Relaxed point defects in CaRuGe (P4/nmm)

Each is one defect in a periodic cell, named by the atoms that it adds and removes. Nearby atoms may have rearranged, and its site needn't be the most stable one. Unless it was free, the lattice is the bulk crystal's, which may come from another functional.

One Ca vacancy (Ca15Ge16Ru16), relaxed in r2SCAN:
47
Lattice="0 -8.6366 6.6317 -8.6366 0 6.6317 -17.2731 -17.2731 13.2633" pbc="T T T"
Ca -3.239 -3.239 4.535
Ge -5.401 -5.401 5.411
Ru -5.425 -7.557 6.608
Ru -1.087 -7.557 6.584
Ru -7.557 -5.425 6.608
Ru -7.557 -1.087 6.584
Ge -7.557 -7.557 7.84
Ge -3.257 -7.557 7.826
Ge -7.557 -3.257 7.826
Ca -9.703 -9.703 8.699
Ca -5.411 -9.703 8.699
Ca -9.703 -5.411 8.699
Ca -11.875 -11.875 11.167
Ca -7.557 -11.899 11.179
Ca -11.899 -7.557 11.179
Ca -7.557 -7.557 11.154
Ge -14.02 -14.02 12.028
Ge -9.713 -14.038 12.043
Ge -14.038 -9.713 12.043
Ge -9.731 -9.731 12.028
Ru -14.027 -16.194 13.215
Ru -9.689 -16.194 13.239
Ru -16.194 -14.027 13.215
Ru -16.194 -9.689 13.239
Ru -11.879 -14.016 13.269
Ru -14.016 -11.879 13.269
Ru -9.734 -11.872 13.269
Ru -11.872 -9.734 13.269
Ge -16.194 -16.194 14.362
Ge -11.857 -16.194 14.458
Ge -16.194 -11.857 14.458
Ge -11.875 -11.875 14.516
Ca -18.312 -18.312 15.362
Ca -14.075 -18.312 15.362
Ca -18.312 -14.075 15.362
Ca -14.075 -14.075 15.362
Ca -16.194 -20.488 17.81
Ca -20.488 -16.194 17.81
Ge -18.367 -22.656 18.659
Ge -22.656 -18.367 18.659
Ge -18.35 -18.35 18.674
Ru -20.509 -22.653 19.901
Ru -22.653 -20.509 19.901
Ru -18.371 -20.515 19.901
Ru -20.515 -18.371 19.901
Ge -20.512 -20.512 21.148
Ca -22.684 -22.684 21.962

One Ru vacancy (Ca16Ge16Ru15), relaxed in r2SCAN:
47
Lattice="0 -8.6366 6.6317 -8.6366 0 6.6317 -17.2731 -17.2731 13.2633" pbc="T T T"
Ca -3.239 -3.261 4.536
Ge -5.398 -5.401 5.396
Ru -5.398 -7.557 6.632
Ru -7.552 -5.402 6.632
Ru -3.243 -5.402 6.632
Ru -7.576 -1.099 6.632
Ge -7.554 -7.557 7.868
Ge -3.242 -7.557 7.868
Ge -7.556 -3.255 7.874
Ca -9.694 -9.716 8.728
Ca -5.398 -9.688 8.738
Ca -9.694 -5.398 8.728
Ca -11.875 -11.853 11.167
Ca -7.557 -11.897 11.167
Ca -11.903 -7.557 11.157
Ca -7.482 -7.557 11.245
Ge -9.7 -14.036 12.021
Ge -14.034 -9.713 12.027
Ge -9.733 -9.715 12.021
Ge -14.034 -14.044 12.107
Ru -9.722 -16.194 13.267
Ru -16.213 -14.015 13.263
Ru -11.856 -14.015 13.263
Ru -14.034 -11.882 13.26
Ru -9.716 -11.875 13.263
Ru -16.189 -9.712 13.263
Ru -11.88 -9.712 13.263
Ge -16.184 -16.194 14.419
Ge -11.884 -16.194 14.419
Ge -16.192 -11.859 14.506
Ge -11.876 -11.859 14.506
Ca -14.034 -18.277 15.281
Ca -14.034 -14.11 15.281
Ca -18.375 -18.353 15.359
Ca -18.375 -14.035 15.359
Ca -16.193 -20.49 17.799
Ca -16.166 -16.194 17.789
Ca -20.587 -16.194 17.877
Ge -18.369 -22.672 18.652
Ge -18.336 -18.352 18.652
Ge -22.671 -18.344 18.739
Ru -18.346 -24.83 19.898
Ru -22.671 -20.506 19.892
Ru -18.353 -20.512 19.895
Ru -20.493 -18.372 19.895
Ge -20.513 -20.528 21.138
Ca -22.671 -22.699 22.001

One Ge vacancy (Ca16Ge15Ru16), relaxed in r2SCAN:
47
Lattice="0 -8.6366 6.6317 -8.6366 0 6.6317 -17.2731 -17.2731 13.2633" pbc="T T T"
Ca -3.239 -3.239 4.557
Ge -5.404 -5.404 5.412
Ru -5.388 -7.557 6.652
Ru -7.557 -5.388 6.652
Ge -7.557 -7.557 7.868
Ge -3.222 -7.557 7.876
Ge -7.557 -3.222 7.876
Ca -9.722 -9.722 8.73
Ca -5.392 -9.722 8.73
Ca -9.722 -5.392 8.73
Ca -11.875 -11.875 11.189
Ca -7.557 -11.844 11.207
Ca -11.844 -7.557 11.207
Ca -7.557 -7.557 11.183
Ge -9.71 -14.041 12.044
Ge -14.041 -9.71 12.044
Ge -14.044 -14.044 12.062
Ge -9.707 -9.707 12.062
Ru -14.031 -16.194 13.272
Ru -9.726 -16.194 13.284
Ru -16.194 -14.031 13.272
Ru -11.867 -14.038 13.277
Ru -14.038 -11.867 13.277
Ru -9.713 -11.884 13.277
Ru -16.194 -9.726 13.284
Ru -11.884 -9.713 13.277
Ge -11.892 -16.194 14.508
Ge -16.194 -11.892 14.508
Ge -11.875 -11.875 14.49
Ca -18.32 -18.32 15.316
Ca -14.067 -18.32 15.316
Ca -18.32 -14.067 15.316
Ca -14.067 -14.067 15.316
Ca -16.194 -20.543 17.839
Ca -20.543 -16.194 17.839
Ca -16.194 -16.194 17.876
Ge -18.344 -22.68 18.694
Ge -22.68 -18.344 18.694
Ge -18.346 -18.346 18.676
Ru -18.356 -24.83 19.903
Ru -20.52 -22.675 19.909
Ru -22.675 -20.52 19.909
Ru -18.349 -20.504 19.909
Ru -24.83 -18.356 19.903
Ru -20.504 -18.349 19.909
Ge -20.512 -20.512 21.122
Ca -22.665 -22.665 21.993
